Relaxed point defects in MgHg4S5 (I-4m2)

Each is one defect in a periodic cell, named by the atoms that it adds and removes. Nearby atoms may have rearranged, and its site needn't be the most stable one. Unless it was free, the lattice is the bulk crystal's, which may come from another functional.

One interstitial Ni atom (Hg36Mg9NiS45), relaxed in r2SCAN+rVV10:
91
Lattice="12.4305 0 0 0 12.4305 0 6.2153 6.2153 14.5235" pbc="T T T"
Mg 0.012 4.148 0.028
Mg 8.331 4.152 0.037
Mg 8.299 8.284 0.025
Mg 12.419 8.284 0.016
Mg 0.014 12.431 0.026
Mg 8.331 12.421 0.037
S 4.019 6.159 1.195
S 4.025 10.405 1.197
S 4.217 2.07 1.324
S 8.326 2.072 1.321
S 12.462 2.074 1.312
S 8.321 6.224 1.34
S 12.397 6.224 1.314
S 8.318 10.347 1.338
S 12.407 10.352 1.307
Hg 6.13 5.989 2.581
Hg 6.132 10.574 2.597
Hg 2.12 2.078 2.776
Hg 10.396 2.114 2.826
Hg 2.038 6.245 2.82
Hg 2.042 10.347 2.826
Hg 6.288 2.07 2.876
Hg 10.39 6.295 2.905
Hg 10.397 10.371 2.882
S 5.399 8.282 3.746
S 2.109 4.149 4.283
S 6.296 4.175 4.332
S 10.406 4.175 4.323
S 14.264 8.292 4.322
S 2.113 12.437 4.286
S 6.296 12.401 4.333
S 10.409 12.466 4.317
S 10.222 8.333 4.445
Hg 7.315 8.252 5.072
Hg 4.172 4.145 5.763
Hg 12.484 4.136 5.797
Hg 4.176 12.416 5.771
Hg 12.484 12.43 5.795
Hg 8.381 4.254 5.887
Hg 3.806 8.282 5.904
Hg 8.389 12.34 5.885
Hg 12.271 8.272 5.963
Ni 9.256 8.269 6.408
S 8.517 10.162 7.206
S 8.288 14.509 7.247
S 4.274 6.211 7.275
S 12.558 6.17 7.347
S 8.528 6.408 7.254
S 4.267 10.352 7.277
S 12.548 10.396 7.336
S 4.176 14.5 7.258
S 12.465 14.5 7.295
Hg 6.451 6.248 8.702
Hg 6.466 10.308 8.679
Hg 10.353 14.492 8.727
Hg 14.678 6.189 8.816
Hg 14.659 10.392 8.805
Hg 6.235 14.491 8.78
Hg 14.549 14.507 8.766
Hg 10.522 6.174 8.897
Hg 10.492 10.373 8.861
S 6.239 8.286 10.224
S 6.253 12.382 10.195
S 6.248 16.603 10.203
S 10.439 8.285 10.325
S 14.568 8.291 10.258
S 10.389 12.457 10.284
S 14.551 12.451 10.283
S 10.387 16.518 10.301
S 14.543 16.556 10.288
Hg 8.29 8.286 11.71
Hg 8.283 12.427 11.738
Hg 16.659 12.42 11.743
Hg 16.65 16.574 11.745
Hg 12.537 8.291 11.791
Hg 16.64 8.283 11.76
Hg 12.477 12.432 11.759
Hg 8.274 16.571 11.752
Hg 12.473 16.566 11.777
S 8.272 6.231 13.217
S 16.6 6.21 13.249
S 8.269 10.342 13.216
S 16.6 10.358 13.248
S 8.261 14.495 13.23
S 16.577 14.498 13.237
S 12.47 6.208 13.272
S 12.471 10.37 13.273
S 12.438 14.494 13.278
Mg 10.346 6.268 14.479
Mg 10.345 10.298 14.474
Mg 10.336 14.497 14.511

One interstitial Ni atom (Hg36Mg9NiS45, charge +1, atomic moments summing to 1 μB), loosely relaxed in r2SCAN+rVV10:
91
Lattice="12.4305 0 0 0 12.4305 0 6.2153 6.2153 14.5235" pbc="T T T"
Mg 0.025 0.051 0.034
Mg 0.025 4.137 0.025
Mg 4.143 4.137 0.014
Mg 8.267 4.138 0.014
Mg 0.037 8.224 0.035
S 4.15 10.352 1.244
S 8.408 10.353 1.184
S 12.307 10.353 1.245
S 4.139 2.071 1.303
S 8.278 2.091 1.32
S 12.452 2.091 1.335
S 4.14 6.205 1.303
S 8.281 6.187 1.319
S 12.454 6.184 1.335
Hg 2.006 10.368 2.691
Hg 2.09 2.096 2.831
Hg 6.195 2.128 2.794
Hg 10.361 2.098 2.781
Hg 2.092 6.21 2.834
Hg 6.197 6.183 2.795
Hg 10.362 6.201 2.78
Hg 6.056 10.374 2.87
Hg 10.295 10.36 2.982
S 2.081 4.15 4.32
S 10.358 4.148 4.292
S 6.213 4.153 4.319
S 10.377 8.243 4.315
S 2.085 8.325 4.253
S 6.272 8.283 4.259
S 2.091 12.405 4.252
S 6.275 12.454 4.263
S 10.379 12.479 4.311
Hg 4.165 8.327 5.721
Hg 4.169 12.39 5.724
Hg 4.145 4.135 5.813
Hg 8.302 4.138 5.779
Hg 12.423 4.138 5.774
Hg 8.308 8.269 5.812
Hg 12.484 8.279 5.778
Hg 8.316 12.434 5.813
Hg 12.488 12.424 5.773
S 4.151 6.251 7.235
S 4.152 14.462 7.244
S 8.287 6.201 7.28
S 12.414 6.212 7.26
S 4.16 10.357 7.273
S 8.281 10.353 7.274
S 12.432 10.355 7.261
S 8.286 14.508 7.279
S 12.414 14.494 7.258
Hg 6.201 6.216 8.736
Hg 14.507 6.236 8.695
Hg 10.361 10.357 8.744
Hg 14.499 10.364 8.738
Hg 6.205 14.503 8.742
Hg 14.502 14.479 8.7
Hg 10.36 6.208 8.767
Hg 6.222 10.361 8.778
Hg 10.36 14.508 8.765
S 10.357 8.29 10.234
S 14.475 8.277 10.237
S 10.359 12.424 10.233
S 14.483 12.438 10.243
S 6.24 16.575 10.245
S 14.417 16.574 10.177
S 6.25 8.27 10.261
S 6.246 12.444 10.264
S 10.346 16.571 10.251
Hg 16.514 16.592 11.511
Hg 16.569 8.45 11.613
Hg 16.572 12.31 11.64
Hg 12.404 8.297 11.739
Hg 12.406 12.406 11.735
Hg 8.327 8.284 11.763
Hg 8.326 12.421 11.758
Hg 8.302 16.57 11.775
Hg 12.404 16.567 11.759
S 12.423 6.221 13.222
S 8.293 10.355 13.243
S 12.425 10.354 13.239
S 8.297 14.493 13.248
S 12.432 14.484 13.221
S 8.288 6.214 13.251
S 16.59 6.252 13.282
S 16.578 10.361 13.279
S 16.603 14.477 13.282
Ni 16.386 16.584 14.177
Mg 10.365 6.234 14.521
Mg 14.465 6.286 14.52
Mg 14.475 14.422 14.517
Mg 10.374 14.47 14.519

One interstitial Ni atom (Hg36Mg9NiS45, charge +3, atomic moments summing to 1 μB), relaxed in r2SCAN+rVV10:
91
Lattice="12.4305 0 0 0 12.4305 0 6.2153 6.2153 14.5235" pbc="T T T"
Mg 8.293 4.116 0.006
Mg 12.39 4.108 0
Mg 8.286 8.245 0
S 8.265 2.036 1.326
S 12.404 2.031 1.324
S 4.12 2.068 1.27
S 4.141 6.202 1.276
S 8.321 6.19 1.319
S 12.39 6.184 1.307
S 4.133 10.347 1.277
S 8.248 10.333 1.271
S 12.449 10.329 1.258
Hg 10.355 10.452 2.595
Hg 10.332 2.288 2.715
Hg 2.058 6.217 2.719
Hg 6.215 6.236 2.728
Hg 2.076 2.135 2.769
Hg 6.155 2.149 2.77
Hg 10.361 6.217 2.84
Hg 2.071 10.394 2.758
Hg 6.187 10.395 2.764
S 2.125 8.294 4.221
S 6.211 8.305 4.237
S 2.089 12.451 4.236
S 6.154 12.461 4.237
S 2.079 4.174 4.273
S 6.199 4.185 4.274
S 10.357 4.157 4.369
S 10.397 8.376 4.354
S 10.329 12.258 4.453
Hg 4.175 8.19 5.742
Ni 10.374 10.301 5.741
Hg 12.497 4.081 5.773
Hg 4.142 4.154 5.761
Hg 8.223 4.174 5.771
Hg 12.684 8.11 5.822
Hg 8.147 8.205 5.797
Hg 4.12 12.502 5.773
Hg 8.069 12.638 5.799
Hg 12.584 12.553 5.787
S 8.494 10.417 7.144
S 4.121 10.348 7.168
S 12.238 10.335 7.151
S 12.41 6.143 7.298
S 4.128 6.204 7.281
S 8.276 6.215 7.293
S 4.117 14.527 7.269
S 12.412 14.508 7.321
S 8.257 14.582 7.324
Hg 6.188 6.186 8.769
Hg 10.334 6.223 8.777
Hg 14.492 6.157 8.773
Hg 14.659 10.349 8.85
Hg 10.329 14.53 8.792
Hg 14.506 14.536 8.793
Hg 6.147 14.561 8.792
Hg 5.966 10.364 8.874
Hg 10.339 10.377 9.016
S 6.249 8.283 10.219
S 14.48 8.262 10.212
S 14.471 12.428 10.222
S 6.222 12.45 10.217
S 10.37 8.249 10.29
S 10.354 12.492 10.302
S 6.215 16.593 10.283
S 10.36 16.591 10.26
S 14.5 16.567 10.285
Hg 16.584 8.256 11.707
Hg 16.564 12.419 11.731
Hg 8.295 8.283 11.784
Hg 12.464 8.281 11.784
Hg 8.258 12.416 11.775
Hg 12.447 12.429 11.791
Hg 8.31 16.559 11.764
Hg 12.422 16.569 11.767
Hg 16.582 16.563 11.769
S 8.262 6.209 13.233
S 12.413 6.211 13.24
S 16.55 6.221 13.223
S 16.556 10.332 13.197
S 8.253 10.353 13.244
S 12.433 10.352 13.244
S 8.266 14.491 13.237
S 12.427 14.499 13.245
S 16.558 14.474 13.217
Mg 10.344 10.353 14.507
Mg 10.344 14.489 14.513
Mg 18.623 14.454 14.511
Mg 10.335 18.635 14.516
Mg 14.484 18.63 14.515
Mg 18.62 18.63 14.505

One interstitial B atom (BHg36Mg9S45, charge +3), relaxed in r2SCAN+rVV10:
91
Lattice="12.4305 0 0 0 12.4305 0 6.2153 6.2153 14.5235" pbc="T T T"
Mg 8.291 8.306 0.004
Mg 12.416 8.298 0.002
Mg 8.289 12.422 0.016
Mg 12.42 12.42 0.013
S 4.143 6.199 1.23
S 4.139 2.047 1.289
S 8.256 2.096 1.258
S 12.459 2.093 1.256
S 8.247 6.22 1.278
S 12.468 6.215 1.278
S 12.39 10.347 1.312
S 4.133 10.363 1.273
S 8.317 10.351 1.319
Hg 10.355 5.822 2.511
Hg 10.358 2.262 2.646
Hg 2.052 10.499 2.695
Hg 6.21 10.479 2.691
Hg 2.075 2.042 2.773
Hg 6.202 2.034 2.765
Hg 2.134 6.163 2.763
Hg 6.152 6.154 2.765
Hg 10.353 10.499 2.796
S 2.191 8.34 4.129
S 6.09 8.331 4.13
S 10.368 12.614 4.168
S 2.078 4.13 4.256
S 6.206 4.121 4.254
S 2.084 12.427 4.316
S 6.207 12.418 4.308
S 10.362 4.19 4.36
S 10.366 8.67 4.741
Hg 8.333 12.528 5.644
Hg 4.144 4.119 5.73
Hg 12.837 7.922 5.695
Hg 7.875 7.975 5.72
Hg 12.393 12.512 5.665
Hg 8.216 4.075 5.763
Hg 12.506 4.062 5.772
Hg 4.141 8.218 5.783
Hg 4.152 12.474 5.786
B 10.373 9.762 6.221
S 8.782 10.236 7.004
S 11.956 10.227 7.013
S 4.138 6.183 7.244
S 4.136 10.34 7.24
S 8.271 6.136 7.295
S 12.431 6.13 7.303
S 4.141 14.511 7.259
S 8.262 14.456 7.266
S 12.445 14.45 7.273
Hg 10.342 6.267 8.739
Hg 6.187 14.534 8.737
Hg 14.524 14.536 8.735
Hg 10.348 14.656 8.665
Hg 6.164 6.12 8.765
Hg 14.542 6.115 8.763
Hg 5.867 10.338 9.081
Hg 14.839 10.332 9.089
Hg 10.374 10.473 9.271
S 10.364 16.631 10.229
S 6.247 8.205 10.251
S 10.372 8.243 10.292
S 14.493 8.195 10.256
S 6.248 12.469 10.252
S 14.475 12.471 10.251
S 10.362 12.662 10.303
S 6.232 16.539 10.273
S 14.504 16.536 10.275
Hg 8.325 16.566 11.734
Hg 12.413 16.568 11.729
Hg 16.588 16.561 11.736
Hg 8.297 8.243 11.809
Hg 12.453 8.24 11.815
Hg 16.593 8.219 11.802
Hg 8.298 12.461 11.813
Hg 12.432 12.468 11.816
Hg 16.579 12.475 11.772
S 8.27 6.181 13.247
S 8.307 10.354 13.195
S 12.402 10.356 13.194
S 16.571 10.356 13.202
S 16.569 14.511 13.248
S 12.438 6.178 13.252
S 16.569 6.173 13.254
S 8.271 14.532 13.255
S 12.436 14.538 13.258
Mg 10.352 6.208 14.506
Mg 10.355 10.324 14.517
Mg 6.241 10.361 14.462
Mg 14.469 10.364 14.462
Mg 10.352 14.509 14.516

One interstitial B atom (BHg36Mg9S45, charge +1), loosely relaxed in r2SCAN+rVV10:
91
Lattice="12.4305 0 0 0 12.4305 0 6.2153 6.2153 14.5235" pbc="T T T"
Mg 8.341 0.043 0.008
Mg 0.008 8.343 0.018
Mg 12.427 12.436 0.016
S 4.122 2.065 1.231
S 12.477 2.122 1.25
S 4.045 6.194 1.2
S 8.352 2.144 1.271
S 8.245 6.268 1.286
S 12.407 6.268 1.33
S 4.144 10.349 1.308
S 8.372 10.396 1.304
S 12.339 10.384 1.345
Hg 6.218 2.135 2.64
Hg 6.27 10.645 2.64
Hg 10.295 5.906 2.659
Hg 6.077 6.206 2.654
Hg 2.02 10.586 2.694
Hg 2.083 2.051 2.78
Hg 10.444 2.227 2.766
Hg 2.058 6.183 2.839
Hg 10.321 10.343 2.995
S 6.111 8.334 4.144
S 6.19 4.157 4.217
S 2.067 8.381 4.152
S 10.459 12.579 4.239
S 2.127 4.133 4.275
S 6.239 12.547 4.262
S 10.379 4.187 4.42
S 2.068 12.476 4.353
S 10.26 8.491 4.707
Hg 8.356 12.137 5.588
Hg 8.196 3.62 5.667
Hg 4.04 8.309 5.734
Hg 12.586 4.136 5.846
Hg 4.188 4.189 5.825
Hg 7.27 7.107 5.792
Hg 4.177 12.522 5.772
Hg 12.384 12.344 5.869
Hg 12.887 8.131 5.98
B 9.613 8.904 6.317
S 8.597 10.154 7.063
S 4.264 10.385 7.21
S 4.041 6.268 7.281
S 12.483 10.317 7.348
S 8.353 14.186 7.283
S 4.148 14.544 7.292
S 12.43 14.483 7.279
S 8.068 5.626 7.433
S 12.428 6.143 7.378
Hg 10.095 7.377 7.816
Hg 14.605 10.471 8.713
Hg 6.277 14.566 8.678
Hg 10.342 14.968 8.692
Hg 14.471 14.547 8.777
Hg 5.937 5.984 8.936
Hg 14.424 6.233 8.946
Hg 5.982 10.227 9.027
Hg 10.69 10.508 9.294
S 10.344 4.587 10.048
S 6.332 12.408 10.181
S 10.439 12.742 10.223
S 6.363 8.138 10.263
S 10.51 8.254 10.278
S 14.639 8.38 10.251
S 14.595 12.472 10.266
S 14.491 16.56 10.322
S 6.196 16.41 10.398
Hg 8.508 16.517 11.632
Hg 12.228 16.567 11.607
Hg 8.404 12.431 11.726
Hg 16.732 12.465 11.693
Hg 8.49 8.181 11.789
Hg 12.618 8.208 11.795
Hg 16.713 8.313 11.766
Hg 12.514 12.497 11.751
Hg 16.516 16.525 11.846
S 16.602 6.233 13.225
S 8.283 10.354 13.161
S 12.442 10.391 13.185
S 16.61 10.4 13.225
S 8.275 14.536 13.208
S 12.414 14.59 13.22
S 8.283 6.14 13.256
S 12.48 6.171 13.266
S 16.574 14.445 13.293
Mg 10.352 10.335 14.439
Mg 6.249 10.418 14.5
Mg 14.507 10.41 14.464
Mg 10.339 14.513 14.496
Mg 14.48 14.561 14.513
Mg 10.373 18.625 14.491

One interstitial B atom (BHg36Mg9S45, charge +2, atomic moments summing to 0.6 μB), relaxed in r2SCAN+rVV10:
91
Lattice="12.4305 0 0 0 12.4305 0 6.2153 6.2153 14.5235" pbc="T T T"
Mg 0.006 8.312 0.009
Mg 0.018 12.406 0.008
Mg 8.317 12.422 0.005
S 4.043 6.192 1.192
S 4.156 2.062 1.275
S 8.316 2.083 1.285
S 12.469 2.076 1.266
S 8.231 6.216 1.259
S 12.421 6.22 1.294
S 12.392 10.349 1.34
S 4.157 10.368 1.275
S 8.372 10.356 1.326
Hg 10.304 5.782 2.544
Hg 6.078 6.112 2.634
Hg 6.259 10.639 2.638
Hg 6.224 2.079 2.736
Hg 10.407 2.083 2.74
Hg 2.074 10.539 2.708
Hg 2.091 2.09 2.766
Hg 2.055 6.182 2.81
Hg 10.37 10.417 2.903
S 6.001 8.343 4.03
S 2.079 8.365 4.131
S 2.109 4.145 4.276
S 6.207 4.148 4.255
S 2.115 12.479 4.307
S 6.28 12.478 4.324
S 10.467 12.503 4.312
S 10.391 4.124 4.356
S 10.284 8.457 4.708
Hg 8.258 3.731 5.69
Hg 7.284 7.281 5.682
Hg 8.385 12.291 5.732
Hg 4.165 4.145 5.8
Hg 12.539 4.171 5.816
Hg 4.028 8.276 5.76
Hg 4.188 12.494 5.763
Hg 12.514 12.473 5.846
Hg 12.875 8.316 5.96
B 9.612 8.967 6.232
S 8.649 10.103 7.124
S 4.229 10.366 7.209
S 4.059 6.233 7.265
S 12.46 6.233 7.291
S 12.517 10.418 7.342
S 8.322 14.293 7.332
S 4.134 14.516 7.281
S 12.438 14.547 7.295
S 8.115 5.841 7.354
Hg 10.179 7.195 7.966
Hg 6.199 14.529 8.732
Hg 14.615 10.459 8.789
Hg 14.494 14.544 8.794
Hg 10.379 14.883 8.781
Hg 5.957 6.056 8.925
Hg 14.45 6.207 8.907
Hg 5.862 10.287 9.081
Hg 10.724 10.561 9.2
S 10.34 4.575 10.043
S 10.464 8.309 10.238
S 14.612 8.347 10.243
S 6.298 12.43 10.238
S 6.301 8.184 10.273
S 14.573 12.482 10.292
S 10.415 12.723 10.281
S 14.486 16.567 10.315
S 6.231 16.465 10.353
Hg 12.238 16.593 11.615
Hg 8.499 16.538 11.654
Hg 8.428 8.205 11.753
Hg 12.583 8.204 11.766
Hg 16.646 8.261 11.812
Hg 8.372 12.425 11.778
Hg 12.511 12.505 11.804
Hg 16.67 12.455 11.765
Hg 16.554 16.537 11.784
S 8.289 6.164 13.227
S 12.461 6.177 13.248
S 8.293 10.326 13.173
S 12.417 10.357 13.168
S 16.59 10.366 13.24
S 8.273 14.538 13.217
S 12.43 14.598 13.234
S 16.598 6.191 13.252
S 16.578 14.484 13.279
Mg 10.365 6.219 14.488
Mg 10.354 10.319 14.465
Mg 14.474 10.343 14.46
Mg 6.252 10.356 14.489
Mg 10.348 14.516 14.492
Mg 14.496 14.533 14.516

One interstitial C atom (CHg36Mg9S45, charge +2), loosely relaxed in r2SCAN+rVV10:
91
Lattice="12.4305 0 0 0 12.4305 0 6.2153 6.2153 14.5235" pbc="T T T"
Mg 12.375 8.346 0.014
Mg 8.307 8.543 0.097
S 4.213 6.23 1.24
S 8.191 10.7 1.178
S 4.132 2.085 1.273
S 12.412 2.108 1.305
S 8.3 2.204 1.276
S 12.53 6.202 1.258
S 4.077 10.392 1.274
S 12.367 10.419 1.278
S 8.454 5.687 1.905
C 8.826 7.367 1.856
Hg 10.318 1.827 2.746
Hg 6.216 2.043 2.702
Hg 10.224 10.352 2.679
Hg 1.992 10.521 2.738
Hg 6.174 10.564 2.668
Hg 2.067 2.109 2.758
Hg 2.223 6.227 2.798
Hg 11.158 5.35 3.017
Hg 5.896 6.198 3.094
S 9.672 7.89 3.223
S 1.984 8.35 4.187
S 6.155 8.422 4.196
S 6.15 4.068 4.328
S 2.139 4.172 4.281
S 10.358 12.269 4.295
S 2.107 12.497 4.289
S 6.196 12.495 4.297
S 10.479 3.731 4.6
Hg 8.228 4.253 5.701
Hg 4.064 8.384 5.701
Hg 8.274 12.544 5.742
Hg 12.459 12.455 5.71
Hg 4.153 12.463 5.813
Hg 4.133 4.155 5.931
Hg 12.733 3.959 5.983
Hg 7.846 8.281 6.015
Hg 12.833 8.223 6.099
S 4.15 6.316 7.23
S 8.309 10.418 7.197
S 12.397 10.373 7.236
S 8.284 14.569 7.231
S 12.416 6.122 7.294
S 8.356 6.223 7.269
S 4.143 10.381 7.258
S 4.143 14.502 7.323
S 12.485 14.353 7.392
Hg 6.241 10.45 8.738
Hg 14.495 10.462 8.74
Hg 10.313 14.544 8.727
Hg 6.213 6.205 8.763
Hg 14.562 6.222 8.817
Hg 10.328 10.373 8.762
Hg 6.259 14.528 8.757
Hg 10.394 6.204 8.892
Hg 14.567 14.501 8.88
S 6.256 8.334 10.16
S 10.341 8.324 10.224
S 14.515 8.349 10.186
S 6.243 12.469 10.246
S 10.351 12.456 10.212
S 6.231 16.593 10.24
S 14.521 12.423 10.309
S 10.383 16.542 10.287
S 14.514 16.602 10.278
Hg 16.622 8.371 11.631
Hg 8.264 8.266 11.724
Hg 12.448 8.388 11.653
Hg 8.319 12.444 11.74
Hg 12.389 12.524 11.701
Hg 16.628 12.5 11.744
Hg 8.295 16.553 11.759
Hg 12.465 16.588 11.809
Hg 16.612 16.636 11.762
S 12.359 6.317 13.143
S 8.251 6.221 13.21
S 16.573 6.326 13.164
S 8.333 10.353 13.193
S 12.444 10.426 13.191
S 16.61 10.405 13.202
S 16.537 14.552 13.246
S 8.251 14.49 13.265
S 12.471 14.51 13.3
Mg 14.457 6.463 14.355
Mg 6.264 10.337 14.445
Mg 14.517 10.428 14.412
Mg 10.325 6.243 14.481
Mg 18.614 6.27 14.494
Mg 10.392 10.348 14.488
Mg 10.352 14.547 14.506

One interstitial C atom (CHg36Mg9S45, charge +4), relaxed in r2SCAN+rVV10:
91
Lattice="12.4305 0 0 0 12.4305 0 6.2153 6.2153 14.5235" pbc="T T T"
Mg 8.297 8.282 -0.001
Mg 8.283 12.41 0.003
Mg 12.427 12.41 -0.001
S 4.143 6.193 1.215
S 4.141 2.043 1.289
S 8.252 2.072 1.272
S 12.46 2.07 1.268
S 8.248 6.198 1.275
S 12.465 6.195 1.275
S 8.306 10.334 1.314
S 12.397 10.331 1.307
S 4.133 10.365 1.265
Hg 10.354 5.774 2.495
Hg 10.356 2.28 2.633
Hg 2.141 6.143 2.741
Hg 6.145 6.139 2.743
Hg 2.058 10.527 2.677
Hg 6.202 10.521 2.672
Hg 10.351 10.629 2.706
Hg 2.086 2.061 2.766
Hg 6.191 2.062 2.765
S 2.203 8.348 4.088
S 6.083 8.344 4.089
S 10.363 12.614 4.202
S 2.073 4.131 4.262
S 6.219 4.131 4.262
S 2.114 12.428 4.316
S 6.172 12.423 4.312
S 10.361 4.173 4.377
S 10.371 8.732 4.84
Hg 12.431 12.628 5.602
Hg 8.289 12.655 5.581
Hg 4.148 4.128 5.718
Hg 12.908 7.819 5.66
Hg 7.814 7.873 5.671
Hg 12.511 4.027 5.785
Hg 8.215 4.054 5.783
Hg 4.146 8.23 5.756
Hg 4.147 12.452 5.852
C 10.37 9.719 6.255
S 8.882 10.187 6.963
S 11.854 10.191 6.969
S 4.145 6.196 7.219
S 8.284 6.143 7.29
S 12.427 6.12 7.305
S 4.13 10.319 7.258
S 8.247 14.45 7.305
S 12.457 14.439 7.314
S 4.14 14.527 7.251
Hg 10.349 6.277 8.747
Hg 10.346 14.685 8.671
Hg 6.153 6.12 8.751
Hg 14.569 6.113 8.752
Hg 6.143 14.53 8.774
Hg 14.564 14.532 8.772
Hg 5.845 10.342 9.12
Hg 14.849 10.335 9.131
Hg 10.377 10.507 9.37
S 6.248 8.196 10.242
S 10.366 16.653 10.232
S 14.493 8.184 10.25
S 10.374 8.258 10.28
S 6.242 12.469 10.271
S 14.471 12.47 10.271
S 10.36 12.702 10.325
S 14.505 16.549 10.273
S 6.236 16.552 10.267
Hg 8.321 16.569 11.736
Hg 12.421 16.567 11.729
Hg 16.593 16.566 11.731
Hg 8.286 8.247 11.803
Hg 12.463 8.237 11.814
Hg 16.595 8.206 11.798
Hg 8.288 12.47 11.838
Hg 12.433 12.473 11.849
Hg 16.572 12.459 11.805
S 8.275 6.187 13.237
S 12.434 6.177 13.245
S 12.402 10.349 13.19
S 16.569 10.334 13.207
S 8.306 10.351 13.189
S 16.567 14.516 13.24
S 16.57 6.168 13.256
S 8.267 14.544 13.26
S 12.438 14.549 13.265
Mg 10.351 6.21 14.498
Mg 6.243 10.337 14.461
Mg 10.354 10.314 14.509
Mg 14.466 10.338 14.463
Mg 10.351 14.509 14.513
Mg 18.623 14.492 14.519

One interstitial C atom (CHg36Mg9S45), loosely relaxed in r2SCAN+rVV10:
91
Lattice="12.4305 0 0 0 12.4305 0 6.2153 6.2153 14.5235" pbc="T T T"
Mg 8.259 4.094 0.017
Mg 12.388 4.107 0.028
S 4.187 6.197 1.242
S 4.173 2.024 1.258
S 8.265 2.029 1.304
S 12.392 2.04 1.305
S 8.221 6.195 1.258
S 12.384 6.204 1.282
S 4.117 10.336 1.298
S 8.257 10.335 1.275
S 12.359 10.351 1.273
Hg 2.085 2.015 2.682
Hg 10.27 6.222 2.749
Hg 2.094 6.311 2.652
Hg 2 10.275 2.718
Hg 10.317 1.947 2.822
Hg 6.205 2.037 2.824
Hg 6.201 6.129 2.849
Hg 6.199 10.318 2.783
Hg 10.293 10.396 2.81
S 2.164 4.164 4.119
S 10.327 4.129 4.24
S 2.074 12.386 4.216
S 6.23 4.082 4.34
S 6.185 8.247 4.272
S 2.03 8.27 4.287
S 10.326 8.276 4.253
S 6.209 12.379 4.294
S 10.439 12.388 4.347
Hg 12.498 4.73 5.323
Hg 12.375 8.631 5.743
Hg 12.687 13.103 5.719
Hg 4.091 4.155 5.791
Hg 4.122 8.3 5.762
Hg 8.266 8.269 5.767
Hg 4.128 12.342 5.76
Hg 8.316 12.481 5.753
Hg 8.317 4.021 5.874
S 8.271 6.18 7.24
S 12.355 6.467 7.202
S 8.269 10.344 7.244
S 12.329 10.642 7.211
S 4.186 14.467 7.234
S 4.132 6.214 7.261
S 4.096 10.332 7.305
C 12.102 14.335 7.348
S 8.462 14.429 7.356
S 12.801 3.339 7.65
Hg 10.336 5.891 8.739
Hg 14.439 6.221 8.669
Hg 10.37 10.008 8.687
Hg 14.348 10.282 8.66
Hg 6.363 14.469 8.686
Hg 6.223 6.143 8.761
Hg 6.236 10.321 8.752
Hg 10.796 13.545 8.78
Hg 15.011 14.475 9.133
S 10.35 16.232 10.099
S 10.318 8.048 10.236
S 6.194 8.244 10.23
S 14.458 8.277 10.223
S 6.087 12.413 10.224
S 6.234 16.511 10.244
S 14.371 12.365 10.264
S 14.581 16.66 10.311
S 10.15 11.999 10.493
Hg 8.417 16.57 11.64
Hg 12.324 16.591 11.589
Hg 8.26 8.268 11.736
Hg 12.379 8.251 11.719
Hg 16.538 8.286 11.684
Hg 12.294 12.428 11.841
Hg 16.46 12.362 11.756
Hg 16.675 16.618 11.816
Hg 7.999 12.466 11.869
S 8.28 6.16 13.208
S 12.421 6.153 13.193
S 12.418 10.289 13.243
S 16.541 10.314 13.249
S 12.414 14.54 13.198
S 16.539 14.476 13.208
S 16.564 6.255 13.256
S 8.232 10.309 13.263
S 8.251 14.535 13.267
Mg 10.332 10.32 14.506
Mg 10.357 14.495 14.503
Mg 14.471 14.488 14.501
Mg 18.593 14.494 14.519
Mg 6.22 18.634 14.51
Mg 10.355 18.597 14.489
Mg 14.472 18.618 14.509

One interstitial C atom (CHg36Mg9S45, charge +1, atomic moments summing to 0.6 μB), loosely relaxed in r2SCAN+rVV10:
91
Lattice="12.4305 0 0 0 12.4305 0 6.2153 6.2153 14.5235" pbc="T T T"
Mg 12.427 4.106 0.031
Mg 0.008 12.408 0.002
S 4.2 6.196 1.229
S 8.206 6.2 1.235
S 4.125 2.024 1.29
S 8.244 2.033 1.294
S 12.438 2.036 1.313
S 12.416 6.196 1.296
S 4.088 10.339 1.308
S 8.269 10.338 1.288
S 12.421 10.336 1.29
Hg 10.345 1.943 2.73
Hg 10.261 6.235 2.676
Hg 2.142 6.315 2.66
Hg 6.186 10.312 2.746
Hg 2.075 1.996 2.794
Hg 6.191 2.053 2.795
Hg 6.201 6.154 2.84
Hg 10.352 10.307 2.76
Hg 2.034 10.407 2.826
S 10.26 4.107 4.185
S 2.144 4.186 4.171
S 6.108 12.384 4.25
S 6.184 4.096 4.314
S 10.335 8.241 4.257
S 2.065 8.288 4.269
S 6.216 8.264 4.268
S 10.316 12.365 4.269
S 1.951 12.436 4.359
Hg 12.4 4.825 5.179
Hg 4.147 8.301 5.738
Hg 12.408 8.507 5.708
Hg 8.182 12.369 5.669
Hg 4.1 4.176 5.826
Hg 8.264 4.203 5.806
Hg 8.277 8.319 5.765
Hg 4.058 12.359 5.769
Hg 12.301 12.648 5.839
S 12.41 6.358 7.191
S 4.201 14.475 7.25
S 8.256 14.461 7.175
S 4.146 6.241 7.269
S 8.283 6.244 7.266
S 4.154 10.33 7.287
S 8.301 10.37 7.264
S 12.393 10.462 7.269
C 12.06 14.24 7.34
S 12.976 15.499 7.543
Hg 10.37 5.986 8.732
Hg 14.481 6.18 8.707
Hg 14.482 10.252 8.697
Hg 10.235 14.011 8.67
Hg 6.22 6.187 8.772
Hg 10.36 10.13 8.772
Hg 6.253 10.341 8.767
Hg 6.316 14.495 8.79
Hg 15.171 14.38 9.261
S 10.36 16.317 10.104
S 10.353 8.094 10.228
S 14.457 8.236 10.237
S 6.214 8.271 10.242
S 10.285 12.199 10.345
S 14.471 12.285 10.328
S 6.173 12.411 10.252
S 6.234 16.558 10.26
S 14.599 16.605 10.316
Hg 12.368 16.559 11.614
Hg 8.296 8.252 11.724
Hg 16.551 8.271 11.672
Hg 8.395 16.57 11.674
Hg 12.396 8.256 11.754
Hg 16.597 12.328 11.84
Hg 8.188 12.411 11.823
Hg 12.358 12.464 11.807
Hg 16.677 16.644 11.86
S 12.397 6.146 13.193
S 8.276 6.168 13.207
S 8.261 10.298 13.243
S 12.407 10.317 13.22
S 8.265 14.51 13.225
S 12.407 14.542 13.213
S 16.561 14.478 13.22
S 16.562 6.271 13.287
S 16.565 10.271 13.281
Mg 10.339 10.306 14.517
Mg 14.466 10.314 14.521
Mg 10.338 14.503 14.507
Mg 14.478 14.502 14.494
Mg 18.629 14.484 14.519
Mg 10.34 18.605 14.508
Mg 14.452 18.615 14.51
